Relaxed structures: Fd-3m Mg2GeO4(110) on Cc BiScO3(010)

2 cells of Mg2GeO4(110) on 1 of BiScO3(010), with [1-12] along [100]; the film is strained by +0.6% and −2.3% in the plane and +0.7% along its normal. The learned potential PET-MAD placed the film on the substrate, for up to three pairs of terminations. DFT then relaxed up to 6 Å on each side of the interface, with the rest of the substrate held and the rest of the film rigid, and the same atoms of each slab alone.

The strained slab of Fd-3m Mg2GeO4(110) alone (28 Ge, 56 Mg and 112 O atoms), relaxed in r2SCAN+rVV10:
196
Lattice="9.8554 0 0 3.1643 9.5394 0 0 0 34.56" pbc="T T F"
Mg 1.29 3.354 6.827
O 9.61 4.461 6.784
Mg 7.797 8.125 6.824
O 6.262 9.232 6.783
O 0.973 1.576 7.105
O 7.485 6.347 7.106
Ge 3.357 0.378 8.324
Ge 9.867 5.147 8.324
O 3.462 2.135 8.402
O 1.815 4.501 8.377
O 9.973 6.904 8.403
O 8.324 9.271 8.375
Ge 9.874 1.234 8.468
O 8.22 1.837 8.454
O 6.458 4.253 8.52
Ge 6.529 6.004 8.468
O 4.875 6.608 8.454
O 3.112 9.023 8.52
Mg 6.689 0.798 8.819
Mg 3.344 5.568 8.819
Mg 4.98 3.17 8.859
Mg 11.49 7.939 8.859
Mg 7.566 3.21 9.779
O 9.127 4.468 9.828
Mg 4.221 7.98 9.78
O 5.781 9.239 9.828
O 0.833 1.964 9.942
Mg 2.426 3.155 9.854
O 7.343 6.734 9.942
Mg 8.935 7.924 9.853
O 5.843 1.974 10.072
O 4.098 4.348 10.097
O 2.498 6.744 10.072
O 10.608 9.118 10.097
Mg 1.717 0.803 11.386
O 3.328 2.005 11.409
O 8.273 2.002 11.412
Mg 9.903 3.183 11.394
O 1.67 4.363 11.413
O 6.634 4.353 11.413
Mg 8.227 5.573 11.386
O 4.928 6.772 11.412
O 9.838 6.774 11.409
Mg 6.557 7.953 11.394
O 3.289 9.123 11.413
O 8.18 9.133 11.413
Ge 8.34 0.231 11.483
Ge 4.969 1.361 11.483
Ge 4.995 5.001 11.484
Ge 11.479 6.131 11.483
O 0.879 1.987 12.879
O 5.807 1.988 12.903
Mg 2.512 3.183 12.891
Mg 7.441 3.183 12.89
O 4.147 4.377 12.903
O 9.074 4.378 12.878
O 2.462 6.758 12.903
O 7.389 6.757 12.879
Mg 4.095 7.953 12.89
Mg 9.022 7.952 12.891
O 5.729 9.147 12.878
O 10.657 9.147 12.903
Ge 3.358 0.208 14.354
Mg 6.65 0.797 14.354
Ge 9.941 1.389 14.355
O 3.342 1.987 14.354
O 8.283 1.998 14.354
Mg 4.977 3.182 14.354
O 1.669 4.368 14.354
O 6.613 4.379 14.354
Ge 9.868 4.977 14.354
Mg 3.305 5.567 14.354
Ge 6.595 6.158 14.355
O 4.938 6.767 14.354
O 9.852 6.757 14.354
Mg 11.487 7.952 14.354
O 3.267 9.148 14.354
O 8.179 9.138 14.354
O 0.88 1.988 15.829
O 5.807 1.987 15.805
Mg 2.513 3.183 15.817
Mg 7.44 3.183 15.817
O 4.147 4.378 15.805
O 9.075 4.377 15.829
O 2.461 6.757 15.805
O 7.389 6.758 15.829
Mg 4.094 7.952 15.817
Mg 9.023 7.953 15.817
O 5.729 9.147 15.829
O 10.656 9.147 15.805
Ge 8.285 0.208 17.28
Mg 1.722 0.797 17.28
Ge 5.013 1.389 17.281
O 3.356 1.998 17.28
O 8.269 1.987 17.28
Mg 9.905 3.182 17.28
O 1.685 4.379 17.28
O 6.597 4.368 17.28
Ge 4.94 4.977 17.28
Mg 8.232 5.567 17.28
Ge 11.523 6.158 17.281
O 4.924 6.757 17.28
O 9.866 6.767 17.28
Mg 6.559 7.952 17.28
O 3.252 9.138 17.28
O 8.195 9.148 17.28
O 0.879 1.987 18.731
Mg 2.512 3.183 18.744
Mg 7.441 3.183 18.743
O 9.074 4.378 18.731
O 7.389 6.757 18.731
Mg 4.095 7.953 18.743
Mg 9.022 7.952 18.744
O 5.729 9.147 18.731
O 5.807 1.988 18.756
O 4.147 4.377 18.756
O 2.462 6.758 18.756
O 10.657 9.147 18.756
Ge 3.358 0.208 20.206
Mg 6.65 0.797 20.207
Ge 9.941 1.389 20.207
O 3.342 1.987 20.206
O 8.283 1.998 20.206
Mg 4.977 3.182 20.207
O 1.669 4.368 20.206
O 6.613 4.379 20.206
Ge 9.868 4.977 20.206
Mg 3.305 5.567 20.207
Ge 6.595 6.158 20.207
O 4.938 6.767 20.206
O 9.852 6.757 20.206
Mg 11.487 7.952 20.207
O 3.267 9.148 20.206
O 8.179 9.138 20.206
O 0.88 1.988 21.682
O 5.807 1.987 21.657
Mg 2.513 3.183 21.669
Mg 7.44 3.183 21.67
O 4.147 4.378 21.657
O 9.075 4.377 21.682
O 2.461 6.757 21.657
O 7.389 6.758 21.682
Mg 4.094 7.952 21.67
Mg 9.023 7.953 21.669
O 5.729 9.147 21.682
O 10.656 9.147 21.657
Ge 8.341 0.231 23.078
Ge 4.971 1.362 23.078
O 3.33 2.004 23.146
O 8.274 2.003 23.142
O 1.67 4.364 23.143
O 6.634 4.354 23.142
Ge 4.995 5.001 23.078
Ge 11.481 6.132 23.078
O 4.929 6.772 23.142
O 9.84 6.774 23.146
O 3.289 9.124 23.142
O 8.18 9.133 23.143
Mg 1.719 0.801 23.176
Mg 9.904 3.183 23.165
Mg 8.229 5.571 23.176
Mg 6.558 7.952 23.165
O 5.848 1.973 24.485
O 4.095 4.345 24.459
O 2.502 6.743 24.485
O 10.605 9.114 24.459
O 0.832 1.963 24.612
O 7.342 6.733 24.612
Mg 2.424 3.155 24.706
O 9.129 4.47 24.732
Mg 8.934 7.925 24.706
O 5.783 9.239 24.732
Mg 7.57 3.207 24.782
Mg 4.224 7.976 24.782
Mg 6.692 0.796 25.736
Mg 4.979 3.169 25.691
Mg 3.347 5.566 25.736
Mg 11.489 7.938 25.691
O 6.458 4.247 26.034
O 3.112 9.017 26.034
Ge 9.875 1.226 26.086
O 8.224 1.83 26.096
Ge 6.53 5.996 26.086
O 4.878 6.6 26.096
Ge 3.367 0.382 26.233
O 3.459 2.139 26.157
O 1.817 4.504 26.183
Ge 9.877 5.151 26.233
O 9.969 6.909 26.157
O 8.327 9.274 26.183
O 0.985 1.567 27.44
O 7.495 6.337 27.44
Mg 1.282 3.345 27.713
Mg 7.792 8.115 27.713
O 9.621 4.462 27.771
O 6.275 9.231 27.771
